Relaxed structures: amorphous SiO2/HfO2 with an oxide layer of 75% Mg and 25% Cs

Each slab has the added oxide between SiO2 below and HfO2 above. Learned potentials melted, quenched and relaxed it. DFT then relaxed only its middle, for up to 12 steps.

A slab (Cs2Hf24Mg6O103Si24), relaxed in r2SCAN:
159
Lattice="10.5 0 0 0 10.5 0 0 0 29" pbc="T T F"
O 0.076 7.246 5.292
O 2.615 6.814 5.468
O 7.717 6.801 5.821
O 3.907 4.44 5.872
O 1.752 9.341 5.934
O 5.443 2.107 5.958
O 6.523 4.466 6.009
Si 1.427 7.761 6.043
O 3.986 0.092 6.118
O 5.176 6.732 6.11
Si 9.23 7.217 6.221
Si 3.738 6.014 6.3
O 6.92 10.473 6.304
Si 5.208 3.607 6.435
O 9.103 8.836 6.407
Si 5.449 0.635 6.638
Si 6.545 5.991 6.577
Si 2.524 10.424 6.865
O 1.488 1.186 7.091
Si 8.323 10.082 7.074
O 9.348 0.839 7.277
O 10.342 3.313 7.305
O 9.539 5.99 7.265
O 1.266 7.563 7.66
Si 0.108 1.765 7.786
O 3.376 6.123 7.885
O 5.057 3.62 8.052
Si 10.142 4.735 8.086
O 6.45 5.825 8.228
O 5.37 0.556 8.257
O 2.964 9.984 8.384
O 7.96 9.428 8.501
O 1.083 5.178 8.696
Si 2.001 6.512 8.656
Si 5.653 4.68 9.115
Si 4.172 0.146 9.263
O 9.139 4.319 9.266
O 0.212 2.046 9.397
O 5.216 9.405 9.86
Si 6.878 9.414 9.948
O 3.522 1.258 10.145
O 4.708 5.599 10.078
O 2.285 7.228 10.074
Si 9.631 3.056 10.176
O 6.162 3.597 10.254
O 8.418 2.062 10.354
Cs 0.274 9.618 10.455
O 7.468 8.153 10.839
O 7.117 0.117 11.002
O 0.368 6.307 11.33
O 10.001 3.794 11.557
Si 1.894 6.761 11.622
Si 7.92 1.33 11.703
Si 4.455 5.715 11.667
Si 3.167 1.301 11.764
Si 5.666 3.211 11.772
O 1.643 1.642 11.978
O 2.868 5.487 11.952
O 8.413 6.079 12.008
Si 9.853 5.329 12.12
O 4.307 2.419 12.162
O 4.824 7.164 12.255
Si 7.986 7.627 12.308
O 3.489 10.327 12.343
O 6.868 2.359 12.434
O 5.376 4.651 12.481
O 9.062 0.94 12.707
O 2.029 7.889 12.73
O 9.159 8.56 12.966
Mg 0.353 1.212 13.301
O 10.304 5.223 13.617
O 6.942 7.655 13.562
Si 5.347 7.446 13.769
Hf 2.745 9.431 13.973
O 0.625 9.831 14.081
O 4.648 8.753 14.418
Si 9.782 8.999 14.453
O 2.961 0.689 14.845
O 0.813 2.363 14.755
Cs 6.184 0.887 14.932
O 5.003 6.336 14.883
Hf 0.262 4.176 15.181
O 9.949 7.572 15.286
Mg 3.8 4.998 15.439
O 1.883 5.36 15.537
O 8.917 9.759 15.644
O 8.975 4.151 15.961
Mg 1.189 7.074 16.049
O 2.522 8.522 16.089
Hf 2.158 1.783 16.213
O 3.346 3.372 16.35
Mg 4.565 7.716 16.39
Hf 8.288 7.664 16.684
O 6.471 8.361 16.811
O 0.909 0.293 17.18
O 0.756 3.405 17.187
O 3.673 6.078 17.427
O 3.67 0.724 17.493
O 0.408 5.929 17.619
O 7.991 5.995 17.559
Hf 9.408 0.115 17.727
O 7.356 0.442 17.674
Hf 2.229 4.618 17.807
Hf 9.223 4.142 17.871
Hf 2.432 9.611 17.907
O 9.248 2.098 18.053
Mg 5.877 9.772 18.119
O 9.471 8.427 18.175
O 4.295 8.628 18.357
O 7.431 3.632 18.841
O 2.994 3.266 19.006
O 1.801 8.121 19.04
Hf 7.535 1.694 19.298
Mg 7.232 5.572 19.345
Hf 3.777 6.902 19.317
Hf 0.151 6.997 19.29
Hf 3.735 1.56 19.368
O 5.633 0.712 19.644
O 2.319 0.258 19.71
O 8.979 0.276 19.741
O 9.257 5.516 19.745
O 2.058 5.702 19.679
O 5.4 5.862 19.762
O 0.328 1.658 21.429
O 3.819 1.658 21.428
O 7.325 1.653 21.426
O 0.331 6.905 21.41
O 3.814 6.906 21.411
O 7.325 6.899 21.408
O 0.326 4.376 21.621
O 3.826 4.377 21.622
O 7.326 4.371 21.612
O 0.329 9.63 21.611
O 3.825 9.63 21.612
O 7.326 9.626 21.605
Hf 2.076 0.249 21.909
Hf 5.577 0.243 21.904
Hf 9.078 0.243 21.904
Hf 2.076 5.493 21.9
Hf 5.577 5.487 21.895
Hf 9.076 5.487 21.895
Hf 0.326 2.906 23.016
Hf 3.826 2.907 23.015
Hf 7.326 2.904 23.012
Hf 0.328 8.153 22.996
Hf 3.824 8.155 22.997
Hf 7.327 8.152 22.991
O 2.075 1.611 23.391
O 5.576 1.608 23.381
O 9.076 1.606 23.384
O 2.076 4.055 23.434
O 5.579 4.053 23.434
O 9.073 4.051 23.433
O 2.075 6.861 23.375
O 5.574 6.859 23.362
O 9.078 6.856 23.363
O 2.076 9.303 23.428
O 5.578 9.299 23.423
O 9.075 9.296 23.421

A slab (Cs2Hf24Mg6O103Si24), relaxed in r2SCAN:
159
Lattice="10.5 0 0 0 10.5 0 0 0 29" pbc="T T F"
O 3.533 9.895 5.396
O 1.272 0.677 5.484
O 3.287 2.171 5.452
O 3.229 7.18 5.745
O 9.991 2.781 5.838
Si 2.821 0.724 5.999
O 2.45 4.68 5.962
O 5.011 3.895 6.139
O 9.232 0.253 6.188
Si 0.002 1.269 6.245
O 7.404 2.807 6.295
Si 3.462 3.5 6.358
Si 3.416 8.642 6.426
Si 2.376 6.126 6.656
Si 8.826 3.444 6.766
O 0.836 6.633 6.818
O 8.62 5.064 6.865
Si 6.089 3.212 7.143
O 1.993 8.897 7.222
O 7.237 9.408 7.313
O 4.726 8.61 7.359
Si 8.752 9.887 7.487
O 3.221 0.674 7.605
O 6.768 6.92 7.559
Si 0.744 7.982 7.749
O 9.786 8.64 7.66
O 0.48 1.343 7.805
O 5.498 1.942 7.965
O 3.233 3.182 7.958
Si 7.53 5.58 7.981
Si 6.188 8.374 7.977
O 6.457 4.384 8.194
O 3.021 6.167 8.171
O 9.069 2.975 8.308
Si 3.953 1.817 8.507
O 8.807 0.345 8.806
Si 9.789 1.639 8.865
O 1.132 7.633 9.282
O 8.115 5.64 9.528
Si 2.63 7.025 9.547
O 6.169 8.453 9.583
O 3.608 8.275 9.939
O 3.733 1.701 10.068
O 10.496 1.754 10.293
Si 4.993 8.731 10.665
O 1.058 4.062 10.923
Si 7.925 4.828 10.937
O 2.585 6.17 10.877
O 8.767 3.411 11.024
O 5.11 10.306 11.015
Si 10.372 3.023 11.312
O 6.385 4.621 11.416
Si 4.412 1.22 11.457
O 3.701 4.024 11.702
Si 2.279 4.817 11.713
O 5.209 7.881 12.034
O 5.538 2.279 12.051
O 8.761 5.574 12.085
Cs 0.852 10.041 12.286
Si 5.207 3.904 12.353
O 3.443 0.95 12.685
O 10.498 2.515 12.798
O 7.714 7.81 12.787
O 10.401 7.384 13.038
Si 8.897 6.79 13.134
O 1.806 5.171 13.221
Si 6.209 8.091 13.316
Mg 8.801 2.485 13.601
O 5.182 4.393 13.869
O 6.258 9.603 13.853
Mg 4.773 0.35 13.973
Hf 1.048 6.512 14.532
O 8.94 0.971 14.739
O 8.719 6.221 14.675
O 5.786 7.31 14.673
O 3.845 9.5 14.982
Cs 2.322 2.538 15.111
O 8.896 3.618 15.203
Mg 4.738 5.766 15.328
O 2.805 6.555 15.444
O 0.83 8.376 15.438
O 5.828 0.811 15.549
Si 9.112 5.106 15.826
O 0.259 5.357 15.98
Hf 5.9 9.162 15.969
Hf 2.694 8.669 16.282
Hf 9.023 1.833 16.42
Mg 9.639 8.908 16.36
O 7.676 8.429 16.671
Si 5.823 1.458 17.024
O 8.166 5.361 17.139
O 4.562 8.148 17.052
O 4.626 2.483 17.208
Mg 2.269 5.559 17.246
O 2.41 10.396 17.235
O 9.682 0.155 17.304
O 7.278 2.23 17.261
O 4.343 5.462 17.382
O 9.855 3.271 17.771
O 5.843 0.069 17.889
O 2.229 3.71 17.928
O 9.936 7.561 17.861
O 2.285 7.363 18.116
Hf 7.991 7.231 18.381
Hf 4.221 3.696 18.81
Hf 4.33 7.079 18.819
Hf 7.996 3.779 18.861
O 6.148 3.995 18.952
Hf 2.515 0.197 19.122
O 6.214 7.797 19.056
Hf 0.753 3.488 19.185
Hf 9.785 0.152 19.293
O 0.913 1.457 19.349
O 0.853 5.432 19.448
Hf 0.643 7.37 19.381
O 0.957 9.395 19.513
Mg 5.709 9.733 19.626
O 3.531 1.911 19.698
O 8.664 1.912 19.708
O 8.484 5.565 19.669
O 8.653 8.949 19.669
O 3.751 9.058 19.67
O 3.599 5.434 19.764
O 4.833 0.185 21.333
O 10.085 0.175 21.348
O 4.834 3.682 21.334
O 4.835 7.184 21.33
O 10.087 3.677 21.35
O 10.086 7.179 21.351
O 2.306 0.179 21.529
O 7.559 0.188 21.54
O 2.309 3.682 21.532
O 7.561 3.685 21.539
O 2.306 7.182 21.527
O 7.563 7.187 21.539
Hf 3.426 1.931 21.815
Hf 8.677 1.935 21.834
Hf 3.425 5.434 21.814
Hf 8.678 5.435 21.835
Hf 3.425 8.932 21.812
Hf 8.677 8.938 21.833
Hf 0.844 0.178 22.927
Hf 6.085 0.187 22.922
Hf 0.846 3.679 22.929
Hf 6.087 3.686 22.922
Hf 0.845 7.18 22.929
Hf 6.087 7.187 22.919
O 1.996 1.928 23.346
O 4.796 1.938 23.29
O 10.054 1.929 23.303
O 1.992 5.433 23.347
O 4.794 5.439 23.288
O 10.049 5.427 23.308
O 1.994 8.927 23.347
O 4.794 8.936 23.286
O 10.05 8.935 23.306
O 7.237 1.938 23.357
O 7.234 5.437 23.352
O 7.234 8.938 23.352

A slab (Cs2Hf24Mg6O103Si24), relaxed in r2SCAN:
159
Lattice="10.5 0 0 0 10.5 0 0 0 28" pbc="T T F"
O 6.418 1.572 5.014
O 6.151 4.342 5.04
O 4.098 6.416 5.016
O 1.29 6.825 5.06
O 8.534 3.008 5.187
O 9.166 7.465 5.16
O 7.341 9.453 5.321
O 0.769 2.7 5.586
Si 6.956 3.012 5.584
O 10.021 4.987 5.649
Si 5.498 5.743 5.648
O 6.619 6.899 5.592
O 4.811 10.078 5.58
Si 6.309 0.128 5.774
Si 10.364 6.546 5.79
Si 2.75 7.057 5.755
Si 7.791 7.989 5.874
O 2.642 0.963 6.044
Si 9.867 3.431 5.995
O 2.774 8.665 5.985
Si 3.431 10.082 6.408
Si 2.055 2.389 6.543
O 3.116 3.634 6.563
O 2.64 6.227 7.148
O 6.863 2.955 7.217
O 5.06 5.32 7.154
O 6.517 0.387 7.359
O 10.346 6.828 7.401
Si 3.524 4.917 7.507
O 8.091 8.083 7.482
O 9.66 3.035 7.57
O 3.594 10.123 8.015
O 1.585 2.335 8.101
Si 6.589 1.735 8.244
Si 9.029 7.041 8.321
O 8.13 5.674 8.495
O 5.111 2.129 8.794
Si 0.21 2.905 8.772
O 5.775 7.143 8.761
O 3.408 4.198 8.972
O 1.277 10.153 9.194
Si 6.791 6.134 9.442
Si 2.871 10.443 9.437
O 7.431 1.379 9.6
Si 3.982 2.821 9.679
O 0.244 4.259 9.652
O 9.602 7.574 9.707
O 10.365 1.79 9.841
O 3.035 1.504 10.043
Mg 4.576 7.879 9.989
O 6.211 4.767 10.128
Si 0.248 0.292 10.277
O 9.294 10.143 10.37
O 3.436 9.389 10.53
Si 7.92 0.407 10.841
O 4.096 6.152 10.848
O 7.192 6.975 10.826
O 6.936 9.612 11.083
O 4.367 3.369 11.165
Si 9.98 7.307 11.246
Si 0.142 4.39 11.296
Si 5.055 4.895 11.29
O 1.025 7.654 11.487
O 9.811 5.726 11.63
O 1.072 0.346 11.67
Mg 2.38 6.214 11.72
O 1.689 4.399 11.816
Si 7.371 8.211 11.862
Mg 1.538 2.31 12.125
O 10.085 3.101 12.063
Mg 2.097 9.179 12.098
O 8.984 8.154 12.219
O 8.111 1.179 12.261
O 5.407 5.08 12.836
O 3.235 7.573 12.884
O 6.506 8.043 13.17
Mg 5.091 6.866 13.499
Hf 9.444 1.94 13.668
O 0.983 1.784 13.91
Cs 5.455 2.243 13.915
O 1.879 9.207 14.286
Si 2.683 7.805 14.389
O 1.73 6.523 14.831
O 9.028 3.404 14.9
O 9.515 0.534 15.116
Cs 9.025 7.316 15.2
O 4.088 7.539 15.181
Hf 1.183 0.473 15.417
O 3.148 4.245 15.625
O 3.098 0.782 15.803
Si 2.07 5.393 15.956
O 0.66 4.959 16.667
Hf 9.512 3.541 16.815
O 0.46 9.601 16.845
O 0.374 1.898 16.924
O 8.111 9.272 17.004
O 5.457 5.577 17.103
O 5.467 9.151 17.071
O 5.116 2.092 17.158
Hf 4.419 7.438 17.217
Hf 9.22 0.328 17.326
O 8.11 2.127 17.298
O 2.749 6.099 17.311
Hf 3.985 0.138 17.436
Hf 4.259 3.903 17.359
O 8.198 4.795 17.593
O 2.973 8.761 17.572
O 2.675 3.734 18.503
O 2.464 0.487 18.63
Hf 6.917 9.051 18.579
Hf 1.297 9.245 18.621
Hf 6.589 1.915 18.668
Hf 1.336 5.343 18.742
Hf 6.869 5.669 18.704
O 7.835 7.318 18.744
Mg 1.311 2.087 18.762
O 7.78 0.324 18.95
O 5.298 0.352 19.046
O 0.027 3.842 18.984
O 5.664 3.809 19.038
O 0.689 7.264 18.996
O 5.279 7.309 19.045
O 10.411 0.235 19.061
O 3.532 2.056 20.657
O 8.782 2.056 20.66
O 3.532 5.558 20.658
O 8.782 5.557 20.66
O 3.533 9.056 20.657
O 8.783 9.054 20.659
O 0.81 2.053 20.86
O 6.061 2.055 20.855
O 0.81 5.553 20.858
O 6.061 5.554 20.854
O 0.811 9.054 20.857
O 6.06 9.056 20.854
Hf 4.95 0.306 21.142
Hf 10.199 0.301 21.145
Hf 4.949 3.806 21.14
Hf 10.198 3.803 21.146
Hf 4.948 7.305 21.14
Hf 10.198 7.303 21.145
Hf 2.285 2.053 22.245
Hf 7.535 2.054 22.245
Hf 2.286 5.552 22.245
Hf 7.535 5.554 22.245
Hf 2.287 9.052 22.244
Hf 7.534 9.054 22.244
O 3.583 0.305 22.614
O 8.831 0.303 22.617
O 3.581 3.805 22.613
O 8.831 3.806 22.618
O 3.582 7.305 22.616
O 8.831 7.305 22.619
O 1.141 0.302 22.67
O 6.39 0.306 22.667
O 1.14 3.803 22.673
O 6.39 3.806 22.668
O 1.142 7.303 22.669
O 6.39 7.306 22.666

A slab (Cs2Hf24Mg6O103Si24), relaxed in r2SCAN:
159
Lattice="10.5 0 0 0 10.5 0 0 0 29" pbc="T T F"
O 2.559 4.74 5.496
O 4.433 6.752 5.51
O 5.259 4.156 5.566
O 10.474 4.151 5.833
Si 4.066 5.213 5.944
O 2.59 8.597 5.943
O 5.133 9.379 6.006
O 5.955 1.586 6.051
O 7.864 3.404 6.244
O 10.284 9.016 6.221
Si 4.122 8.143 6.349
Si 6.244 3.152 6.43
Si 1.242 4.993 6.448
O 0.971 6.608 6.479
O 7.634 10.082 6.507
Si 6.064 0.06 6.664
Si 1.165 8.214 6.65
Si 9.262 3.897 6.908
Si 8.955 9.348 7.146
O 3.843 5.244 7.543
O 9.126 5.378 7.55
O 8.441 7.936 7.72
O 4.256 7.725 7.947
O 5.896 3.523 7.976
O 1.379 4.453 7.999
O 9.848 2.943 8.122
O 5.434 0.229 8.164
O 1.408 8.662 8.183
O 6.817 6.023 8.324
Si 8.358 6.497 8.4
O 9.446 10.3 8.36
Si 3.867 6.323 8.737
Si 6.134 4.733 9.037
Si 0.545 3.571 9.097
O 3.198 10.019 9.315
O 7.705 1.556 9.418
Si 2.287 8.683 9.524
Si 4.693 0.175 9.605
Si 9.005 0.596 9.735
O 4.867 5.516 9.73
O 2.827 7.101 9.712
O 1.651 2.754 9.938
O 8.963 6.649 9.884
O 5.01 1.78 10.015
O 10.101 4.328 10.177
O 6.763 3.869 10.277
O 10.243 1.351 10.419
Si 6.542 2.223 10.359
Si 9.879 5.733 10.864
O 1.396 8.775 10.895
O 5.128 9.9 10.921
O 8.468 10.228 11.024
Si 1.118 1.816 11.219
O 0.837 6.294 11.251
O 2.074 0.681 11.756
Cs 6.378 7.46 11.784
O 6.855 1.734 11.902
Si 1.267 7.648 12.048
O 9.02 5.709 12.247
Mg 3.852 0.117 12.286
Si 7.92 0.457 12.399
O 0.809 2.731 12.535
O 2.575 7.553 12.966
O 10.48 7.777 13.1
O 3.872 1.786 13.287
O 7.272 9.812 13.264
O 8.788 1.455 13.357
Si 9.794 6.347 13.541
Mg 7.081 2.59 13.837
Mg 9.863 3.09 13.761
O 4.249 9.382 13.799
Mg 2.052 2.171 13.977
O 0.347 5.242 14.026
Si 3.605 7.96 14.197
O 4.749 6.814 14.312
O 5.359 3.663 14.359
O 8.229 3.985 14.497
Si 4.62 2.188 14.639
Mg 5.969 9.893 14.651
O 8.8 6.552 14.793
O 5.955 1.333 14.941
O 2.93 4.964 15.282
O 0.456 2.874 15.433
Cs 9.57 9.543 15.4
Hf 4.885 5.207 15.517
Si 8.282 5.176 15.59
O 2.847 8.059 15.641
O 3.357 2.212 15.668
Hf 1.131 4.85 15.842
O 6.605 8.818 16.055
O 6.84 5.628 16.157
O 9.305 4.634 16.772
O 4.825 3.917 17.229
O 1.417 6.289 17.344
O 4.779 6.593 17.38
O 1.437 1.224 17.531
O 8.52 1.478 17.511
O 1.586 3.745 17.531
Hf 6.744 7.599 17.484
O 5.001 1.275 17.63
Hf 10.306 2.537 17.58
Hf 2.991 7.529 17.567
O 8.549 6.993 17.68
Hf 3.309 2.499 17.773
Mg 6.664 2.41 17.869
O 3.141 9.302 18.496
O 10.177 9.495 18.555
O 6.747 9.32 18.727
O 6.918 4.116 18.818
Hf 8.623 5.427 18.93
Hf 8.512 0.055 19.016
O 10.128 3.936 19.042
Hf 5.099 5.078 18.984
Hf 1.362 10.447 19.036
Hf 1.435 5.129 19.109
Hf 5.043 10.482 19.057
O 3.344 3.965 19.276
O 3.109 6.552 19.427
O 3.223 1.206 19.493
O 6.719 1.228 19.543
O 10.241 1.327 19.501
O 6.61 6.546 19.459
O 10.334 6.41 19.586
O 1.481 0.107 21.139
O 4.98 0.107 21.139
O 8.483 0.107 21.139
O 1.48 5.358 21.137
O 4.981 5.358 21.137
O 8.482 5.358 21.136
O 1.481 2.632 21.331
O 4.981 2.633 21.333
O 8.479 2.633 21.331
O 1.48 7.884 21.329
O 4.981 7.884 21.332
O 8.48 7.884 21.331
Hf 3.23 1.518 21.622
Hf 6.73 1.518 21.622
Hf 10.229 1.518 21.62
Hf 3.23 6.769 21.619
Hf 6.73 6.769 21.62
Hf 10.23 6.768 21.619
Hf 1.481 4.104 22.72
Hf 4.981 4.105 22.72
Hf 8.48 4.105 22.72
Hf 1.481 9.354 22.721
Hf 4.981 9.354 22.722
Hf 8.482 9.354 22.722
O 3.23 0.148 23.097
O 6.73 0.147 23.096
O 10.231 0.149 23.096
O 3.231 2.957 23.146
O 6.73 2.956 23.149
O 10.23 2.957 23.143
O 3.229 5.398 23.093
O 6.732 5.398 23.093
O 10.229 5.399 23.093
O 3.23 8.206 23.145
O 6.731 8.206 23.147
O 10.231 8.206 23.145

A slab (Cs2Hf24Mg6O103Si24), relaxed in r2SCAN:
159
Lattice="10.5 0 0 0 10.5 0 0 0 29" pbc="T T F"
O 8.712 0.802 5.415
O 0.924 1.578 5.53
O 3.571 0.845 5.582
O 3.072 6.178 5.571
O 9.361 3.34 5.657
O 2.744 3.464 5.671
O 6.132 10.405 5.813
O 8.337 8.736 5.856
Si 9.87 1.815 5.995
O 0.664 5.128 5.978
O 4.128 8.732 6.041
Si 2.43 1.911 6.099
O 8.807 6.131 6.066
Si 2.249 4.91 6.219
Si 7.721 10.218 6.159
Si 4.583 10.281 6.34
Si 9.651 4.77 6.401
Si 3.612 7.319 6.627
Si 8.448 7.494 6.897
O 4.711 6.505 7.505
O 9.931 1.533 7.598
O 7.008 7.413 7.591
O 2.352 7.602 7.637
O 2.51 1.845 7.726
O 2.392 4.998 7.844
O 7.852 10.403 7.771
O 4.439 0.126 7.943
O 9.295 4.494 7.973
O 9.434 7.773 8.175
O 7.606 2.42 8.267
O 6.715 4.896 8.355
Si 6.062 6.389 8.366
Si 8.604 1.15 8.452
Si 3.667 1.329 8.745
Si 7.96 3.932 8.726
Si 2.115 6.365 8.676
O 4.771 2.489 9.121
O 0.632 6.184 9.229
Si 9.904 7.182 9.583
O 9.04 0.699 9.941
O 5.819 6.881 9.898
O 2.952 6.744 10.045
O 3.182 1.143 10.28
O 8.212 3.754 10.327
O 0.052 8.501 10.3
O 8.77 6.477 10.388
Cs 6.262 9.988 10.398
Si 4.199 2.447 10.688
O 0.041 2.649 11.017
O 3.436 3.803 11.086
Si 9.877 1.175 11.266
Si 5.716 6.853 11.524
Si 9.176 3.456 11.602
Si 2.918 7.216 11.595
O 5.217 1.971 11.794
O 4.415 7.851 11.918
Si 0.305 8.804 11.863
O 0.161 10.462 11.954
O 5.327 5.373 12.051
O 1.889 8.348 12.103
O 8.713 1.878 12.26
Mg 8.716 6.473 12.293
O 6.97 7.482 12.27
Si 3.903 4.637 12.417
O 2.814 5.878 12.548
O 9.295 4.62 12.643
O 9.843 7.999 12.831
O 6.075 10.476 13.485
O 4.021 3.653 13.66
Hf 5.082 1.836 13.841
Mg 7.275 8.73 13.764
Mg 7.86 1.098 13.891
Mg 4.593 9.306 14.133
O 6.779 2.611 14.351
O 8.51 10.007 14.679
O 3.654 0.378 14.757
Cs 0.776 5.785 14.809
O 8.086 7.237 15.027
O 5.662 7.988 14.956
Mg 6.298 3.683 15.935
Si 6.664 7.103 15.881
O 4.791 2.183 15.97
Hf 9.054 8.809 16.104
Si 3.448 1.21 16.174
O 0.464 8.663 16.163
O 1.973 1.803 16.302
O 6.232 5.603 16.255
O 7.166 7.988 17.224
O 7.314 2.943 17.462
O 3.942 0.52 17.598
O 9.232 9.992 17.717
O 10.003 3.732 17.851
O 2.015 3.913 17.872
O 1.952 7.038 17.899
O 9.819 7.007 17.885
Hf 0.889 2.14 18.036
O 4.859 3.658 18.084
O 5.018 7.406 18.148
O 1.357 0.136 18.243
Hf 5.763 1.781 18.204
Mg 5.745 5.449 18.229
Hf 0.683 8.758 18.217
O 6.434 10.278 18.166
Hf 0.764 5.42 18.432
Si 5.987 8.715 18.601
Hf 8.444 3.433 19.14
O 7.478 5.31 19.108
Hf 8.348 0.002 19.432
Hf 3.38 3.75 19.432
Hf 8.556 6.96 19.441
Hf 3.362 7.154 19.43
Hf 3.048 0.178 19.47
O 9.796 1.72 19.56
O 7.267 1.768 19.636
O 2.117 2.059 19.609
O 7.251 8.55 19.681
O 2.194 8.815 19.695
O 4.723 9.091 19.776
O 4.587 1.776 19.873
O 2.143 5.441 19.864
O 9.912 5.384 19.932
O 4.634 5.454 19.898
O 9.865 8.827 19.885
O 3.486 0.114 21.534
O 8.739 0.108 21.533
O 3.487 3.601 21.525
O 8.742 3.62 21.525
O 3.492 7.091 21.531
O 8.745 7.119 21.523
O 0.765 0.11 21.739
O 6.011 0.112 21.729
O 0.764 3.613 21.727
O 6.016 3.611 21.713
O 0.771 7.114 21.724
O 6.018 7.107 21.714
Hf 4.895 1.862 22.015
Hf 10.152 1.863 22.017
Hf 4.896 5.357 22.009
Hf 10.152 5.365 22.01
Hf 4.903 8.856 22.012
Hf 10.152 8.86 22.022
Hf 2.236 0.108 23.122
Hf 7.483 0.112 23.113
Hf 2.236 3.609 23.114
Hf 7.48 3.615 23.105
Hf 2.235 7.105 23.116
Hf 7.485 7.11 23.105
O 1.085 1.863 23.547
O 3.526 1.862 23.491
O 6.333 1.868 23.538
O 8.772 1.869 23.479
O 3.525 5.348 23.485
O 1.082 5.363 23.543
O 6.331 5.361 23.534
O 8.772 5.369 23.476
O 3.527 8.852 23.479
O 6.336 8.858 23.537
O 8.775 8.861 23.489
O 1.087 8.855 23.553

A slab (Cs2Hf24Mg6O103Si24), relaxed in r2SCAN:
159
Lattice="10.5 0 0 0 10.5 0 0 0 29" pbc="T T F"
O 4.519 5.859 5.332
O 4.384 8.617 5.434
O 6.736 7.377 5.471
O 4.951 3.143 5.667
O 8.844 5.83 5.809
O 5.227 0.574 5.869
Si 5.155 7.275 5.855
O 8.979 3.137 6.008
O 2.621 10.382 6.121
O 0.638 4.596 6.266
Si 4.517 4.554 6.323
Si 4.161 9.939 6.34
Si 8.043 7.101 6.406
O 8.569 0.456 6.515
Si 9.541 4.578 6.525
O 9.036 8.365 6.468
O 1.422 2.11 6.576
Si 5.426 1.963 6.684
Si 8.461 1.982 7.03
O 3.075 4.313 7.017
Si 1.624 3.633 7.13
Si 1.598 0.597 7.157
O 6.899 2.22 7.249
Si 9.264 9.726 7.304
O 0.322 10.137 7.349
O 5.689 4.797 7.43
O 5.017 7.252 7.482
O 7.51 6.721 7.904
O 4.508 1.939 8.038
O 4.37 9.854 7.98
O 9.303 4.631 8.159
Si 6.006 6.187 8.202
O 9.339 2.092 8.411
O 2.257 0.732 8.635
O 1.1 3.578 8.683
Si 3.866 0.668 8.821
O 8.564 9.489 8.772
Si 10.008 3.449 9.044
Cs 2.69 7.207 9.371
O 5.787 6.143 9.795
Si 8.546 8.86 10.284
O 4.007 0.853 10.405
O 9.553 7.536 10.413
O 7.007 8.366 10.442
O 9.898 3.374 10.65
O 1.799 2.51 10.812
Si 6.093 7.183 11.099
O 0.766 5.36 11.176
O 8.952 10.086 11.275
Si 2.742 1.294 11.409
Si 0.815 3.697 11.47
Si 10.472 6.777 11.581
O 4.681 7.657 11.645
O 1.238 7.8 11.708
O 2.005 10.388 11.744
O 6.961 6.473 12.289
O 3.43 2.014 12.659
Cs 6.549 2.088 12.698
Si 1.486 9.122 12.675
O 9.508 6.559 12.851
O 1.153 3.48 13.023
Si 9.045 9.975 12.963
O 7.995 8.727 13.1
O 0.051 9.468 13.252
Si 8.038 7.135 13.351
Mg 4.065 7.613 13.456
Si 2.602 3.005 13.713
O 3.501 4.357 13.779
O 2.503 8.636 13.796
O 8.697 0.69 13.88
O 6.049 4.299 14.521
Si 4.559 4.86 14.929
O 4.701 6.495 14.852
O 7.712 7.014 14.921
O 2.444 2.126 14.989
O 8.819 4.594 15.07
Si 7.367 3.993 15.541
O 0.415 6.877 15.594
O 7.42 2.435 15.745
Mg 1.742 8.305 15.788
Mg 8.943 1.235 15.897
O 0.468 9.855 16.073
Hf 9.286 6.228 16.192
Mg 6.157 6.722 16.198
O 3.303 9.848 16.181
Hf 1.778 0.789 16.356
O 4.017 4.45 16.365
O 0.134 2.105 16.495
O 7.01 5.021 16.797
O 2.479 7.631 17.64
O 8.667 0.042 17.671
O 8.649 7.741 17.688
O 5.657 7.774 17.786
O 2.192 2.251 17.918
O 5.555 10.394 17.914
Hf 0.223 3.453 18.003
O 9.705 5.331 18.014
Mg 10.438 9.481 18.011
O 5.41 2.8 18.144
Hf 3.759 9.292 18.059
O 8.84 2.819 18.22
Hf 3.634 3.75 18.224
O 1.867 10.172 18.2
Hf 7.194 9.337 18.305
Mg 7.141 3.79 18.443
O 1.758 4.828 18.49
O 4.096 5.434 19.233
Hf 2.174 6.635 19.292
Hf 8.909 6.63 19.41
Hf 5.462 1.346 19.53
Hf 8.86 1.315 19.54
O 7.201 5.485 19.477
Hf 1.914 1.097 19.644
Hf 5.584 6.67 19.558
O 3.766 0.142 19.677
O 0.014 0.158 19.692
O 0.292 7.505 19.741
O 7.208 0.112 19.835
O 0.336 2.692 19.901
O 3.802 7.921 19.911
O 7.311 8.001 19.941
O 3.664 2.662 20.037
O 7.16 2.616 20.091
O 2.002 1.5 21.645
O 5.494 1.498 21.646
O 8.989 1.498 21.647
O 1.998 6.756 21.62
O 5.491 6.751 21.624
O 8.99 6.753 21.621
O 1.998 4.026 21.83
O 5.494 4.024 21.841
O 8.994 4.024 21.836
O 2 9.283 21.818
O 5.503 9.281 21.821
O 8.998 9.281 21.819
Hf 0.246 2.912 22.128
Hf 3.745 2.909 22.132
Hf 7.243 2.91 22.134
Hf 0.249 8.166 22.099
Hf 3.75 8.164 22.1
Hf 7.248 8.163 22.103
Hf 2.001 0.242 23.223
Hf 5.501 0.242 23.225
Hf 8.999 0.242 23.224
Hf 1.997 5.504 23.209
Hf 5.494 5.504 23.216
Hf 8.995 5.504 23.211
O 0.248 1.538 23.598
O 3.747 1.536 23.607
O 7.243 1.538 23.608
O 0.248 4.357 23.645
O 0.245 6.796 23.57
O 3.743 6.796 23.578
O 7.243 6.797 23.579
O 0.25 9.594 23.637
O 3.752 9.592 23.637
O 7.252 9.593 23.642
O 3.742 4.354 23.653
O 7.246 4.357 23.651
